Relaxed structures from a DFT study of S on As's site at the As core of the Lomer edge dislocation in GaAs (F-43m)

They can include metastable forms and reference structures, such as a clean host or a free molecule. Learned potentials proposed many of the starting structures, and made any amorphous part.

The defect in the dipole's cell (As279Ga280S, net moment 1 μB), relaxed in r2SCAN:
560
Lattice="19.9079 -20.1493 -2.0116 19.9108 20.1493 1.9971 0 0 16.0337" pbc="T T T"
Ga 19.936 -18.003 -0.008
As 22.034 -16.566 -0.009
As 18.061 -16.5 -0.007
Ga 24.433 -12.286 -0.01
Ga 20.448 -12.244 -0.008
Ga 16.55 -12.14 -0.006
Ga 12.631 -11.963 -0.004
As 26.511 -10.889 -0.011
As 18.535 -10.752 -0.007
As 22.459 -10.808 -0.009
As 10.614 -10.668 -0.005
As 14.642 -10.677 -0.006
Ga 8.632 -6.672 -0.003
Ga 12.598 -6.671 -0.005
Ga 16.498 -6.564 -0.006
Ga 20.371 -6.473 -0.008
Ga 24.385 -6.465 -0.01
Ga 28.477 -6.387 -0.011
Ga 32.575 -6.387 -0.012
As 10.615 -5.362 -0.004
As 6.726 -5.223 -0.003
As 14.505 -5.224 -0.005
As 18.356 -5.038 -0.007
As 22.322 -5.025 -0.009
As 26.364 -4.974 -0.009
As 34.687 -4.974 -0.014
As 30.525 -4.867 -0.012
Ga 9.399 -1.237 -0.004
Ga 11.833 -1.238 -0.004
Ga 5.554 -0.821 -0.002
Ga 15.678 -0.821 -0.006
Ga 1.542 -0.74 0
Ga 19.691 -0.741 -0.007
Ga 23.726 -0.698 -0.006
Ga 37.326 -0.698 -0.014
Ga 27.789 -0.62 0
Ga 33.264 -0.62 -0.001
As 19.554 -19.403 1.997
Ga 18.304 -15.091 1.998
Ga 22.259 -15.143 1.994
As 20.335 -13.666 1.996
As 24.346 -13.74 1.994
As 16.484 -13.517 1.998
Ga 18.534 -9.358 1.997
Ga 22.461 -9.362 1.995
Ga 26.502 -9.4 1.993
Ga 10.615 -9.325 2.002
Ga 14.627 -9.331 2
As 8.605 -8.015 2.001
As 12.625 -8.015 1.999
As 16.579 -7.934 1.999
As 20.474 -7.898 1.996
As 24.47 -7.926 1.995
As 28.509 -7.883 1.993
Ga 10.615 -4.029 2.001
Ga 6.845 -3.861 2.002
Ga 14.387 -3.862 2
Ga 18.16 -3.624 1.997
Ga 22.13 -3.594 1.995
Ga 26.223 -3.518 1.995
Ga 34.828 -3.518 1.991
Ga 30.526 -3.372 1.993
As 8.792 -2.512 2
As 12.44 -2.514 2.001
As 5.12 -2.213 2.003
As 16.111 -2.213 1.998
As 20.048 -2.146 1.997
As 24.059 -2.116 1.997
As 36.992 -2.116 1.989
As 28.221 -2.016 1.993
As 32.829 -2.015 1.993
Ga 8.182 1.91 2.002
Ga 13.05 1.909 1.999
Ga 4.049 2.099 2.004
Ga 17.184 2.099 1.997
Ga 21.205 2.146 1.997
Ga 25.139 2.212 1.995
Ga 35.914 2.212 1.991
Ga 28.792 2.67 1.997
Ga 32.256 2.667 1.99
As 10.616 3.104 2
As 6.238 3.467 2.002
As 14.995 3.466 1.999
As 19.107 3.583 1.998
As 23.081 3.649 1.996
As 34.257 3.95 1.991
As 26.792 3.952 1.995
S 30.525 4.25 1.994
Ga 8.601 7.716 2.001
Ga 12.633 7.716 2
Ga 16.708 7.862 1.999
Ga 20.694 7.905 1.996
Ga 24.59 8.01 1.996
Ga 28.509 8.186 1.995
As 10.617 9.24 2
As 14.631 9.26 2
As 18.683 9.341 1.997
As 22.606 9.398 1.996
As 26.498 9.473 1.995
Ga 24.644 13.586 1.995
Ga 16.758 13.684 1.999
Ga 20.771 13.676 1.997
As 18.821 15.124 1.998
As 22.786 15.112 1.996
Ga 19.955 -18.003 4.001
As 22.047 -16.565 3.999
As 18.086 -16.501 4.003
Ga 24.433 -12.286 3.998
Ga 20.447 -12.244 4.001
Ga 16.549 -12.141 4.004
Ga 12.618 -11.994 3.999
As 26.511 -10.889 3.997
As 18.533 -10.753 4.001
As 22.458 -10.808 3.999
As 10.614 -10.677 4
As 14.628 -10.694 3.994
Ga 8.632 -6.673 4.006
Ga 12.598 -6.673 4.005
Ga 16.498 -6.564 4.004
Ga 20.371 -6.473 4
Ga 24.385 -6.465 3.999
Ga 28.477 -6.387 3.998
Ga 32.575 -6.387 3.997
As 10.615 -5.363 4.005
As 6.727 -5.224 4.006
As 14.504 -5.225 4.004
As 18.356 -5.038 4.002
As 22.322 -5.025 4
As 26.364 -4.974 3.999
As 34.687 -4.974 3.995
As 30.525 -4.866 3.998
Ga 9.399 -1.238 4.005
Ga 11.833 -1.239 4.005
Ga 5.554 -0.822 4.007
Ga 15.678 -0.821 4.003
Ga 1.542 -0.741 4.008
Ga 19.69 -0.741 4.001
Ga 23.726 -0.698 4
Ga 37.326 -0.698 3.993
Ga 27.787 -0.622 3.988
Ga 33.264 -0.62 3.987
As 7.75 0.529 4.006
As 13.481 0.529 4.004
As 3.678 0.696 4.008
As 17.554 0.696 4.002
As 21.587 0.746 4.003
As 25.612 0.833 4.002
As 35.44 0.832 3.997
As 29.285 1.351 4.001
As 31.764 1.351 3.996
Ga 10.617 4.631 4.004
Ga 6.404 4.909 4.006
Ga 14.829 4.909 4.003
Ga 18.882 5.006 4.002
Ga 22.838 5.058 4.001
Ga 26.661 5.303 4.013
Ga 34.391 5.301 4.008
Ga 30.527 5.578 4.008
As 8.582 6.211 4.005
As 12.651 6.211 4.004
As 16.795 6.409 4.003
As 20.807 6.483 4
As 24.656 6.634 4
As 28.513 6.815 3.974
As 32.54 6.816 3.973
Ga 10.617 10.745 4.004
Ga 14.64 10.749 4.004
Ga 18.681 10.787 4.002
Ga 22.608 10.792 4.001
Ga 26.515 10.818 4.001
As 16.672 12.223 4.003
As 24.563 12.216 4
As 12.633 12.266 4.004
As 20.668 12.251 4.001
Ga 22.982 16.525 4.001
Ga 19.013 16.555 4.002
As 21.094 18.003 4.001
As 19.558 -19.403 6.005
Ga 18.306 -15.088 6.007
Ga 22.262 -15.141 6.004
As 20.338 -13.665 6.005
As 24.348 -13.738 6.003
As 16.482 -13.519 6.007
Ga 18.533 -9.359 6.005
Ga 22.461 -9.362 6.004
Ga 26.503 -9.399 6.002
Ga 10.615 -9.334 6.008
Ga 14.621 -9.343 6.001
As 8.607 -8.021 6.008
As 12.623 -8.02 6.006
As 16.573 -7.941 6.004
As 20.473 -7.898 6.004
As 24.469 -7.926 6.003
As 28.509 -7.883 6.002
Ga 10.615 -4.03 6.01
Ga 6.845 -3.863 6.01
Ga 14.387 -3.863 6.008
Ga 18.16 -3.625 6.007
Ga 22.131 -3.593 6.003
Ga 26.228 -3.512 6
Ga 34.824 -3.512 5.996
Ga 30.526 -3.364 5.998
As 8.792 -2.513 6.009
As 12.439 -2.515 6.009
As 5.121 -2.214 6.011
As 16.111 -2.214 6.007
As 20.048 -2.147 6.006
As 24.06 -2.115 6.004
As 36.991 -2.115 5.997
As 28.224 -2.005 5.996
As 32.827 -2.005 5.995
Ga 8.185 1.91 6.01
Ga 13.047 1.91 6.008
Ga 4.058 2.099 6.012
Ga 17.176 2.099 6.006
Ga 21.186 2.146 6.007
Ga 25.105 2.209 6.009
Ga 35.947 2.209 6.004
Ga 28.777 2.676 6.015
Ga 32.271 2.675 6.011
As 10.616 3.105 6.009
As 6.243 3.467 6.01
As 14.99 3.467 6.007
As 19.095 3.584 6.007
As 23.055 3.648 6.006
As 26.758 3.93 6.01
As 34.291 3.928 6.006
As 30.525 4.259 5.993
Ga 8.601 7.716 6.009
Ga 12.633 7.716 6.008
Ga 16.708 7.863 6.007
Ga 20.695 7.905 6.005
Ga 24.591 8.009 6.007
Ga 28.522 8.155 5.996
As 10.617 9.24 6.009
As 14.631 9.26 6.008
As 18.683 9.341 6.006
As 22.607 9.398 6.004
As 26.512 9.455 5.994
Ga 24.644 13.586 6.004
Ga 16.758 13.684 6.007
Ga 20.771 13.676 6.006
As 18.821 15.124 6.006
As 22.786 15.111 6.005
Ga 19.956 -18.002 8.008
As 22.048 -16.565 8.007
As 18.086 -16.501 8.01
Ga 24.435 -12.285 8.007
Ga 20.449 -12.242 8.01
Ga 16.55 -12.14 8.01
Ga 12.63 -11.981 8.012
As 26.511 -10.888 8.006
As 18.536 -10.752 8.01
As 22.46 -10.806 8.009
As 10.615 -10.678 8.012
As 14.638 -10.684 8.011
Ga 8.632 -6.678 8.014
Ga 12.598 -6.678 8.012
Ga 16.494 -6.572 8.011
Ga 20.371 -6.473 8.008
Ga 24.386 -6.463 8.006
Ga 28.477 -6.385 8.005
Ga 32.574 -6.385 8.004
As 10.615 -5.366 8.013
As 6.728 -5.227 8.014
As 14.503 -5.227 8.012
As 18.352 -5.043 8.01
As 22.321 -5.025 8.008
As 26.365 -4.971 8.005
As 34.686 -4.971 8.001
As 30.525 -4.863 8.004
Ga 9.399 -1.238 8.013
Ga 11.833 -1.239 8.013
Ga 5.555 -0.822 8.015
Ga 15.676 -0.821 8.011
Ga 1.544 -0.741 8.016
Ga 19.688 -0.741 8.009
Ga 23.725 -0.698 8.01
Ga 37.327 -0.698 8.003
Ga 27.797 -0.625 8.006
Ga 33.256 -0.624 8.005
As 7.751 0.529 8.014
As 13.48 0.529 8.011
As 3.68 0.696 8.016
As 17.552 0.696 8.009
As 21.583 0.746 8.01
As 25.61 0.829 8.01
As 35.442 0.83 8.005
As 29.279 1.336 8.01
As 31.769 1.334 8.005
Ga 10.617 4.631 8.013
Ga 6.406 4.91 8.014
Ga 14.828 4.909 8.011
Ga 18.879 5.008 8.011
Ga 22.835 5.061 8.01
Ga 26.67 5.306 8.013
Ga 34.381 5.304 8.008
Ga 30.526 5.577 8.004
As 8.583 6.212 8.014
As 12.65 6.212 8.012
As 16.793 6.41 8.012
As 20.803 6.485 8.01
As 24.658 6.632 8.009
As 28.514 6.829 8.005
As 32.538 6.829 8.004
Ga 10.617 10.745 8.013
Ga 14.64 10.75 8.012
Ga 18.681 10.787 8.01
Ga 22.608 10.792 8.009
Ga 26.52 10.807 8.002
As 16.673 12.223 8.011
As 24.568 12.209 8.004
As 12.633 12.266 8.013
As 20.668 12.251 8.009
Ga 22.982 16.524 8.01
Ga 19.011 16.556 8.01
As 21.095 18.003 8.01
As 19.558 -19.403 10.012
Ga 18.306 -15.088 10.012
Ga 22.262 -15.142 10.012
As 20.338 -13.665 10.013
As 24.348 -13.739 10.011
As 16.483 -13.519 10.013
Ga 18.533 -9.358 10.014
Ga 22.462 -9.36 10.013
Ga 26.503 -9.398 10.01
Ga 10.615 -9.334 10.016
Ga 14.621 -9.343 10.02
As 8.607 -8.021 10.02
As 12.623 -8.02 10.018
As 16.573 -7.941 10.018
As 20.473 -7.897 10.013
As 24.471 -7.923 10.012
As 28.509 -7.881 10.01
Ga 10.615 -4.031 10.016
Ga 6.845 -3.863 10.017
Ga 14.387 -3.864 10.015
Ga 18.16 -3.626 10.013
Ga 22.131 -3.594 10.012
Ga 26.226 -3.517 10.012
Ga 34.825 -3.516 10.007
Ga 30.526 -3.368 10.009
As 8.792 -2.514 10.016
As 12.439 -2.515 10.017
As 5.121 -2.214 10.019
As 16.11 -2.214 10.014
As 20.047 -2.148 10.013
As 24.059 -2.117 10.013
As 36.992 -2.116 10.006
As 28.222 -2.015 10.01
As 32.829 -2.015 10.009
Ga 8.186 1.91 10.018
Ga 13.047 1.91 10.016
Ga 4.059 2.099 10.02
Ga 17.175 2.099 10.014
Ga 21.186 2.147 10.014
Ga 25.107 2.211 10.012
Ga 35.945 2.212 10.007
Ga 28.785 2.678 10.012
Ga 32.263 2.676 10.007
As 10.616 3.105 10.017
As 6.243 3.467 10.019
As 14.989 3.467 10.016
As 19.094 3.584 10.015
As 23.055 3.648 10.013
As 26.762 3.929 10.011
As 34.287 3.927 10.008
As 30.525 4.27 10.009
Ga 8.602 7.717 10.018
Ga 12.632 7.716 10.017
Ga 16.707 7.863 10.016
Ga 20.692 7.907 10.014
Ga 24.59 8.01 10.013
Ga 28.511 8.169 10.011
As 10.617 9.241 10.018
As 14.63 9.261 10.017
As 18.681 9.342 10.015
As 22.605 9.398 10.013
As 26.503 9.466 10.011
Ga 24.648 13.578 10.012
Ga 16.757 13.686 10.014
Ga 20.771 13.676 10.014
As 18.821 15.125 10.014
As 22.789 15.107 10.013
Ga 19.956 -18.003 12.016
As 22.047 -16.565 12.016
As 18.086 -16.501 12.016
Ga 24.434 -12.286 12.015
Ga 20.447 -12.244 12.018
Ga 16.549 -12.141 12.016
Ga 12.618 -11.995 12.026
As 26.511 -10.889 12.014
As 18.534 -10.753 12.018
As 22.459 -10.807 12.017
As 10.615 -10.677 12.025
As 14.628 -10.694 12.028
Ga 8.632 -6.673 12.021
Ga 12.598 -6.673 12.019
Ga 16.499 -6.564 12.018
Ga 20.372 -6.473 12.017
Ga 24.387 -6.463 12.017
Ga 28.477 -6.384 12.015
Ga 32.574 -6.384 12.014
As 10.615 -5.362 12.021
As 6.726 -5.224 12.022
As 14.504 -5.224 12.02
As 18.356 -5.038 12.018
As 22.322 -5.024 12.017
As 26.365 -4.97 12.019
As 34.685 -4.97 12.014
As 30.525 -4.862 12.015
Ga 9.399 -1.239 12.02
Ga 11.833 -1.239 12.021
Ga 5.555 -0.822 12.023
Ga 15.676 -0.822 12.018
Ga 1.544 -0.741 12.024
Ga 19.688 -0.742 12.017
Ga 23.725 -0.698 12.017
Ga 37.327 -0.698 12.01
Ga 27.797 -0.626 12.014
Ga 33.256 -0.624 12.013
As 7.751 0.529 12.022
As 13.48 0.529 12.02
As 3.68 0.696 12.024
As 17.552 0.696 12.017
As 21.583 0.746 12.017
As 25.611 0.829 12.014
As 35.442 0.83 12.01
As 29.278 1.336 12.015
As 31.769 1.334 12.01
Ga 10.617 4.631 12.021
Ga 6.406 4.91 12.023
Ga 14.828 4.909 12.02
Ga 18.879 5.008 12.019
Ga 22.835 5.061 12.016
Ga 26.669 5.306 12.01
Ga 34.381 5.304 12.007
Ga 30.526 5.578 12.014
As 8.583 6.212 12.022
As 12.65 6.211 12.021
As 16.793 6.41 12.02
As 20.803 6.484 12.017
As 24.657 6.632 12.016
As 28.513 6.829 12.016
As 32.538 6.829 12.015
Ga 10.617 10.747 12.022
Ga 14.64 10.751 12.021
Ga 18.68 10.789 12.019
Ga 22.608 10.792 12.017
Ga 26.52 10.807 12.021
As 16.671 12.226 12.02
As 24.568 12.209 12.019
As 12.633 12.269 12.021
As 20.668 12.252 12.018
Ga 22.983 16.523 12.016
Ga 19.012 16.556 12.019
As 21.096 18.002 12.017
As 19.554 -19.402 14.02
Ga 18.303 -15.091 14.021
Ga 22.259 -15.143 14.021
As 20.335 -13.666 14.022
As 24.346 -13.74 14.019
As 16.484 -13.517 14.023
Ga 18.534 -9.358 14.022
Ga 22.461 -9.362 14.021
Ga 26.503 -9.399 14.019
Ga 10.615 -9.324 14.023
Ga 14.626 -9.331 14.021
As 8.605 -8.015 14.026
As 12.625 -8.015 14.024
As 16.579 -7.934 14.023
As 20.474 -7.898 14.021
As 24.47 -7.926 14.02
As 28.509 -7.882 14.018
Ga 10.615 -4.029 14.025
Ga 6.844 -3.861 14.026
Ga 14.387 -3.862 14.024
Ga 18.161 -3.624 14.022
Ga 22.132 -3.593 14.021
Ga 26.228 -3.512 14.024
Ga 34.823 -3.512 14.019
Ga 30.526 -3.364 14.021
As 8.792 -2.512 14.025
As 12.44 -2.514 14.026
As 5.12 -2.213 14.028
As 16.111 -2.213 14.023
As 20.049 -2.146 14.022
As 24.06 -2.114 14.023
As 36.991 -2.114 14.015
As 28.224 -2.004 14.025
As 32.827 -2.004 14.024
Ga 8.186 1.91 14.027
Ga 13.047 1.909 14.024
Ga 4.058 2.099 14.028
Ga 17.176 2.099 14.022
Ga 21.186 2.145 14.021
Ga 25.105 2.209 14.015
Ga 35.947 2.209 14.011
Ga 28.777 2.676 14.009
Ga 32.272 2.675 14.002
As 10.616 3.104 14.026
As 6.243 3.467 14.027
As 14.99 3.466 14.024
As 19.095 3.584 14.023
As 23.055 3.648 14.019
As 26.758 3.93 14.013
As 34.292 3.928 14.01
As 30.524 4.259 14.026
Ga 8.601 7.716 14.026
Ga 12.633 7.716 14.025
Ga 16.708 7.863 14.024
Ga 20.695 7.905 14.022
Ga 24.592 8.009 14.019
Ga 28.523 8.155 14.025
As 10.617 9.24 14.025
As 14.631 9.26 14.025
As 18.683 9.341 14.023
As 22.607 9.398 14.021
As 26.512 9.455 14.028
Ga 24.644 13.586 14.019
Ga 16.756 13.687 14.025
Ga 20.77 13.677 14.023
As 18.82 15.125 14.024
As 22.786 15.112 14.021
As 7.75 0.529 16.031
As 13.482 0.529 16.028
As 3.678 0.696 16.033
As 17.554 0.696 16.026
As 21.587 0.746 16.026
As 25.613 0.833 16.022
As 35.44 0.833 16.018
As 29.284 1.354 16.024
As 31.763 1.351 16.018
Ga 10.617 4.631 16.03
Ga 6.404 4.909 16.031
Ga 14.829 4.909 16.028
Ga 18.882 5.006 16.028
Ga 22.838 5.058 16.024
Ga 26.661 5.301 16.011
Ga 34.391 5.299 16.008
Ga 30.526 5.579 16.012
As 8.582 6.211 16.03
As 12.651 6.211 16.029
As 16.795 6.409 16.029
As 20.806 6.483 16.026
As 24.657 6.634 16.025
As 28.512 6.816 16.048
As 32.54 6.815 16.047
Ga 10.617 10.745 16.03
Ga 14.64 10.75 16.029
Ga 18.681 10.787 16.027
Ga 22.608 10.792 16.025
Ga 26.515 10.818 16.022
As 16.672 12.223 16.028
As 24.563 12.216 16.024
As 12.633 12.267 16.029
As 20.668 12.252 16.026
Ga 22.982 16.526 16.026
Ga 19.011 16.557 16.028
As 21.094 18.004 16.026
